Relaxed structures from a DFT study of B at the coincidence interface of Rh(111) with two sheets of graphene

They can include metastable forms and reference structures, such as a clean host or a free molecule. Learned potentials proposed many of the starting structures, and made any amorphous part.

A periodic cell (BC64Rh91), relaxed in r2SCAN+rVV10 with the first 45 atoms held:
156
Lattice="9.3746 2.3196 0 -6.6962 6.9589 0 0 0 22.1977" pbc="T T T"
C -3.356 3.497 15.655
C 5.347 3.485 15.655
C 4 3.873 15.656
C 6.356 4.457 15.656
C 3.663 5.233 15.655
C 4.673 6.205 15.656
C 5.68 2.144 15.91
C 3.005 2.914 15.913
C 7.684 4.075 15.913
C -2.361 4.456 15.91
C 2.336 5.615 15.91
C 4.34 7.546 15.913
C 4.676 1.186 16.094
C 3.344 1.572 16.113
C 7.012 1.767 16.105
C -0.698 2.72 16.113
C 8.012 2.727 16.094
C 1.674 3.304 16.094
C -1.03 4.066 16.094
C 1.343 4.65 16.105
C -2.7 5.798 16.105
C -4.032 6.185 16.094
C 2.008 6.963 16.094
C 3.008 7.923 16.113
C 2.346 0.584 16.37
C 0.992 0.979 16.419
C 0.657 2.349 16.37
C 9.347 2.323 16.37
C -0.012 5.023 16.354
C -0.347 6.391 16.391
C -1.7 6.785 16.354
C 0.67 7.366 16.354
Rh 0.968 2.531 18.628
Rh 9.034 2.502 18.628
Rh -0.329 4.842 18.623
Rh -4.348 7.182 18.628
Rh -1.699 7.15 18.623
Rh 0.985 7.182 18.623
Rh -1.703 2.513 18.7
Rh 3.668 2.546 18.7
Rh 6.334 2.536 18.697
Rh -3.027 4.827 18.697
Rh 5.01 4.845 18.724
Rh 2.348 4.853 18.697
Rh 3.69 7.157 18.7
Rh 0.989 0.984 0.799
Rh 3.673 0.983 0.795
Rh -3.031 3.304 0.796
Rh -0.352 3.309 0.795
Rh 2.329 3.305 0.798
Rh 5.008 3.304 0.795
Rh 7.684 3.304 0.798
Rh -4.368 5.622 0.798
Rh -1.69 5.624 0.79
Rh 0.989 5.622 0.79
Rh 3.667 5.621 0.795
Rh -0.35 7.942 0.79
Rh 2.324 7.937 0.796
Rh -1.691 2.531 2.988
Rh 0.984 2.534 2.988
Rh 3.663 2.533 2.987
Rh 6.347 2.531 2.983
Rh 9.024 2.534 2.989
Rh -3.03 4.855 2.984
Rh -0.353 4.853 2.983
Rh 2.321 4.852 2.984
Rh 5.005 4.852 2.981
Rh -4.371 7.175 2.993
Rh -1.689 7.175 2.981
Rh 0.989 7.171 2.983
Rh 3.666 7.172 2.986
Rh -0.358 1.753 5.174
Rh 2.325 1.761 5.174
Rh 4.996 1.771 5.17
Rh -1.692 4.081 5.178
Rh 0.985 4.08 5.175
Rh 3.665 4.088 5.176
Rh 6.341 4.083 5.183
Rh -5.707 6.404 5.174
Rh -3.035 6.404 5.17
Rh -0.358 6.404 5.176
Rh 2.329 6.404 5.176
Rh 5.014 6.404 5.173
Rh 0.981 8.72 5.176
Rh 0.985 0.993 7.34
Rh 3.663 0.991 7.341
Rh -3.028 3.312 7.35
Rh -0.346 3.305 7.332
Rh 2.318 3.311 7.333
Rh 4.997 3.317 7.346
Rh 7.678 3.307 7.346
Rh -4.373 5.63 7.344
Rh -1.694 5.635 7.335
Rh 0.984 5.631 7.344
Rh 3.665 5.641 7.335
Rh -0.368 7.948 7.331
Rh 2.327 7.947 7.33
Rh -1.694 2.52 9.507
Rh 0.988 2.513 9.486
Rh 3.664 2.524 9.503
Rh 6.327 2.553 9.504
Rh 9.036 2.551 9.501
Rh -0.455 4.8 9.508
Rh 2.413 4.811 9.508
Rh -3.053 4.87 9.506
Rh 5.016 4.866 9.516
Rh -4.374 7.183 9.498
Rh -1.721 7.19 9.487
Rh 3.68 7.199 9.49
Rh 0.979 7.299 9.497
B 0.968 5.65 10.523
C 5.017 4.714 12.528
C 5.355 3.357 12.587
C -3.682 4.716 12.633
C 3.675 5.101 12.644
C 6.028 5.683 12.57
C 4.351 2.392 12.669
C 3.011 2.781 12.72
C -2.006 2.977 12.656
C 6.695 2.969 12.654
C 7.7 3.94 12.673
C -5.359 6.453 12.738
C 3.343 6.455 12.722
C -4.354 7.42 12.741
C 4.349 7.422 12.665
C -0.338 1.234 12.761
C 2.007 1.814 12.775
C 0.668 2.201 12.809
C -1.006 3.94 12.828
C 2.676 4.134 12.767
C -2.679 5.679 12.768
C -3.014 7.032 12.776
C -2.01 7.999 12.782
C 1.673 8.193 12.848
C 0.332 8.579 12.811
C 2.676 9.159 12.776
C 0.333 3.552 12.892
C 1.342 4.515 12.925
C -1.343 5.293 12.888
C 2.013 6.843 12.886
C -0.673 7.613 12.882
C 1.004 5.873 12.951
C -0.343 6.262 12.985
Rh 2.322 1.75 20.838
Rh 5.01 1.742 20.827
Rh -0.341 1.753 20.837
Rh -1.678 4.084 20.829
Rh 0.984 4.063 20.817
Rh 3.659 4.066 20.839
Rh 6.359 4.07 20.838
Rh -5.708 6.404 20.838
Rh -3.036 6.406 20.819
Rh -0.349 6.396 20.817
Rh 2.317 6.399 20.827
Rh 5.006 6.406 20.836
Rh 1.004 8.715 20.82

A periodic cell (BC64Rh90), relaxed in r2SCAN+rVV10 with the first 45 atoms held:
155
Lattice="9.3746 2.3196 0 -6.6962 6.9589 0 0 0 22.1977" pbc="T T T"
C -3.356 3.497 15.655
C 5.347 3.485 15.655
C 4 3.873 15.656
C 6.356 4.457 15.656
C 3.663 5.233 15.655
C 4.673 6.205 15.656
C 5.68 2.144 15.91
C 3.005 2.914 15.913
C 7.684 4.075 15.913
C -2.361 4.456 15.91
C 2.336 5.615 15.91
C 4.34 7.546 15.913
C 4.676 1.186 16.094
C 3.344 1.572 16.113
C 7.012 1.767 16.105
C -0.698 2.72 16.113
C 8.012 2.727 16.094
C 1.674 3.304 16.094
C -1.03 4.066 16.094
C 1.343 4.65 16.105
C -2.7 5.798 16.105
C -4.032 6.185 16.094
C 2.008 6.963 16.094
C 3.008 7.923 16.113
C 2.346 0.584 16.37
C 0.992 0.979 16.419
C 0.657 2.349 16.37
C 9.347 2.323 16.37
C -0.012 5.023 16.354
C -0.347 6.391 16.391
C -1.7 6.785 16.354
C 0.67 7.366 16.354
Rh 0.968 2.531 18.628
Rh 9.034 2.502 18.628
Rh -0.329 4.842 18.623
Rh -4.348 7.182 18.628
Rh -1.699 7.15 18.623
Rh 0.985 7.182 18.623
Rh -1.703 2.513 18.7
Rh 3.668 2.546 18.7
Rh 6.334 2.536 18.697
Rh -3.027 4.827 18.697
Rh 5.01 4.845 18.724
Rh 2.348 4.853 18.697
Rh 3.69 7.157 18.7
Rh 0.99 0.98 0.81
Rh 3.676 0.98 0.806
Rh -3.03 3.3 0.807
Rh -0.352 3.305 0.807
Rh 2.331 3.3 0.81
Rh 5.012 3.301 0.808
Rh 7.687 3.299 0.809
Rh -4.366 5.618 0.81
Rh -1.689 5.622 0.805
Rh 0.989 5.618 0.807
Rh 3.669 5.616 0.808
Rh -0.345 7.939 0.807
Rh 2.327 7.933 0.808
Rh -1.687 2.524 3.004
Rh 0.989 2.524 3.007
Rh 3.665 2.528 3.004
Rh 6.351 2.525 3
Rh 9.03 2.527 3.007
Rh -0.349 4.846 3
Rh 2.328 4.844 3.002
Rh 5.008 4.848 3.005
Rh -3.028 4.851 3
Rh -4.368 7.169 3.006
Rh -1.688 7.168 2.998
Rh 1.001 7.164 3.012
Rh 3.673 7.169 3.006
Rh 5.013 1.74 5.181
Rh -0.356 1.759 5.207
Rh 2.333 1.757 5.201
Rh -1.676 4.078 5.183
Rh 0.991 4.078 5.2
Rh 3.672 4.078 5.206
Rh 6.346 4.075 5.193
Rh -5.707 6.393 5.202
Rh -3.03 6.39 5.201
Rh -0.352 6.394 5.21
Rh 2.326 6.397 5.199
Rh 5.008 6.39 5.208
Rh 0.984 8.718 5.21
Rh 0.984 0.985 7.363
Rh 3.673 0.991 7.36
Rh -3.06 3.326 7.396
Rh -0.352 3.304 7.365
Rh 2.323 3.309 7.368
Rh 4.97 3.315 7.384
Rh 7.684 3.306 7.371
Rh -4.376 5.625 7.377
Rh -1.699 5.616 7.371
Rh 0.991 5.62 7.368
Rh 3.672 5.623 7.41
Rh -0.349 7.939 7.374
Rh 2.327 7.942 7.37
B 5.805 4.375 8.951
Rh 1.001 2.523 9.517
Rh 3.643 2.535 9.528
Rh 9.04 2.516 9.527
Rh -0.351 4.841 9.513
Rh 2.316 4.841 9.517
Rh -3.032 4.887 9.536
Rh 1.016 7.143 9.514
Rh -4.357 7.189 9.523
Rh -1.695 7.174 9.513
Rh 3.668 7.186 9.52
Rh 6.34 2.491 9.582
Rh -1.67 2.55 9.588
C 5.356 3.465 12.528
C 5.022 4.819 12.476
C 3.682 5.207 12.515
C 6.028 5.785 12.504
C 4.352 2.497 12.602
C 3.012 2.885 12.611
C -2.005 3.08 12.573
C 6.696 3.075 12.587
C 7.703 4.045 12.594
C 2.676 4.242 12.592
C -3.679 4.821 12.561
C 3.345 6.561 12.573
C 4.352 7.528 12.578
C -0.334 1.34 12.684
C 2.009 1.92 12.693
C 0.671 2.307 12.704
C 0.336 3.661 12.739
C -1.003 4.046 12.715
C 1.341 4.628 12.726
C -2.677 5.784 12.705
C -5.357 6.559 12.672
C 2.009 6.946 12.715
C -3.012 7.137 12.73
C -4.352 7.525 12.694
C -2.009 8.105 12.731
C 1.673 8.298 12.73
C 0.333 8.684 12.726
C 2.678 9.265 12.691
C -1.339 5.398 12.782
C 1.006 5.98 12.789
C -0.335 6.365 12.849
C -0.671 7.719 12.796
Rh 2.324 1.747 20.845
Rh 5.011 1.739 20.833
Rh -0.339 1.751 20.845
Rh -1.677 4.082 20.834
Rh 0.986 4.061 20.826
Rh 3.661 4.065 20.845
Rh 6.36 4.068 20.844
Rh -5.708 6.401 20.845
Rh -3.035 6.403 20.826
Rh -0.348 6.393 20.828
Rh 2.316 6.397 20.834
Rh 5.006 6.404 20.844
Rh 1.004 8.713 20.827

A periodic cell (BC64Rh91), relaxed in r2SCAN+rVV10 with the first 45 atoms held:
156
Lattice="9.3746 2.3196 0 -6.6962 6.9589 0 0 0 22.1977" pbc="T T T"
C -3.356 3.497 15.655
C 5.347 3.485 15.655
C 4 3.873 15.656
C 6.356 4.457 15.656
C 3.663 5.233 15.655
C 4.673 6.205 15.656
C 5.68 2.144 15.91
C 3.005 2.914 15.913
C 7.684 4.075 15.913
C -2.361 4.456 15.91
C 2.336 5.615 15.91
C 4.34 7.546 15.913
C 4.676 1.186 16.094
C 3.344 1.572 16.113
C 7.012 1.767 16.105
C -0.698 2.72 16.113
C 8.012 2.727 16.094
C 1.674 3.304 16.094
C -1.03 4.066 16.094
C 1.343 4.65 16.105
C -2.7 5.798 16.105
C -4.032 6.185 16.094
C 2.008 6.963 16.094
C 3.008 7.923 16.113
C 2.346 0.584 16.37
C 0.992 0.979 16.419
C 0.657 2.349 16.37
C 9.347 2.323 16.37
C -0.012 5.023 16.354
C -0.347 6.391 16.391
C -1.7 6.785 16.354
C 0.67 7.366 16.354
Rh 0.968 2.531 18.628
Rh 9.034 2.502 18.628
Rh -0.329 4.842 18.623
Rh -4.348 7.182 18.628
Rh -1.699 7.15 18.623
Rh 0.985 7.182 18.623
Rh -1.703 2.513 18.7
Rh 3.668 2.546 18.7
Rh 6.334 2.536 18.697
Rh -3.027 4.827 18.697
Rh 5.01 4.845 18.724
Rh 2.348 4.853 18.697
Rh 3.69 7.157 18.7
Rh 0.997 0.978 0.817
Rh 3.684 0.975 0.819
Rh -3.024 3.302 0.82
Rh -0.346 3.303 0.816
Rh 2.338 3.297 0.815
Rh 5.017 3.3 0.813
Rh 7.69 3.298 0.817
Rh -4.359 5.617 0.819
Rh -1.682 5.617 0.815
Rh 0.994 5.614 0.812
Rh 3.675 5.614 0.813
Rh -0.341 7.935 0.811
Rh 2.332 7.93 0.814
Rh -1.681 2.519 3.018
Rh 0.997 2.521 3.013
Rh 3.673 2.525 3.016
Rh 6.358 2.521 3.008
Rh 9.036 2.523 3.015
Rh -0.342 4.84 3.017
Rh 2.334 4.842 3.011
Rh 5.015 4.843 3.009
Rh -3.022 4.85 3.021
Rh -4.362 7.169 3.02
Rh -1.678 7.168 3.019
Rh 1.004 7.162 3.013
Rh 3.677 7.166 3.012
Rh 2.348 1.744 5.213
Rh 5.009 1.747 5.215
Rh -0.336 1.752 5.212
Rh -1.676 4.074 5.218
Rh 0.996 4.085 5.21
Rh 3.677 4.073 5.202
Rh 6.36 4.084 5.208
Rh -5.697 6.383 5.212
Rh -3.016 6.387 5.22
Rh -0.343 6.393 5.218
Rh 2.33 6.386 5.214
Rh 5.027 6.385 5.218
Rh 0.994 8.712 5.211
Rh 1.008 0.971 7.37
Rh 3.681 0.993 7.435
Rh -3.022 3.299 7.421
Rh -0.332 3.302 7.378
Rh 2.299 3.267 7.375
Rh 5.061 3.274 7.376
Rh 7.698 3.305 7.375
Rh -4.357 5.614 7.386
Rh -1.676 5.621 7.388
Rh 1.014 5.61 7.425
Rh 3.677 5.657 7.388
Rh -0.343 7.941 7.387
Rh 2.335 7.932 7.378
B 3.676 4.034 8.728
Rh -1.65 2.518 9.528
Rh 9.038 2.517 9.532
Rh -0.358 4.838 9.531
Rh -3.004 4.884 9.541
Rh -4.373 7.159 9.536
Rh -1.649 7.153 9.54
Rh 1.008 7.171 9.53
Rh 0.96 2.494 9.552
Rh 6.405 2.506 9.557
Rh 3.673 7.212 9.565
Rh 2.251 4.869 9.913
Rh 5.131 4.923 9.858
Rh 3.679 2.421 9.989
C 3.001 2.944 12.147
C 2.648 4.341 12.159
C 5.041 4.917 12.179
C 3.675 5.314 12.228
C 4.366 2.555 12.253
C 5.379 3.54 12.282
C 2.005 1.994 12.479
C -3.335 3.561 12.466
C 1.333 4.718 12.531
C 3.348 6.648 12.529
C 4.692 1.226 12.616
C -1.671 1.811 12.628
C 0.673 2.389 12.602
C -2.004 3.167 12.613
C 6.698 3.16 12.554
C 0.337 3.747 12.647
C -3.675 4.906 12.624
C -5.018 5.29 12.642
C 2.346 0.652 12.66
C -0.333 1.424 12.714
C 7.03 1.811 12.739
C -5.355 6.642 12.742
C 2.014 7.029 12.725
C -3.009 7.224 12.724
C 0.002 0.07 12.751
C -1 4.131 12.752
C -1.335 5.484 12.832
C -2.675 5.87 12.789
C 1.009 6.062 12.751
C -0.67 7.805 12.787
C 1.674 8.381 12.797
C -0.33 6.449 12.875
Rh 2.328 1.745 20.849
Rh 5.013 1.738 20.839
Rh -1.673 4.08 20.84
Rh 0.989 4.06 20.828
Rh 3.664 4.063 20.846
Rh 6.364 4.068 20.847
Rh -3.032 6.401 20.831
Rh -0.345 6.392 20.831
Rh 2.32 6.396 20.838
Rh 5.011 6.403 20.847
Rh 1.008 8.712 20.831
Rh -0.337 1.749 20.85
Rh -5.704 6.4 20.85
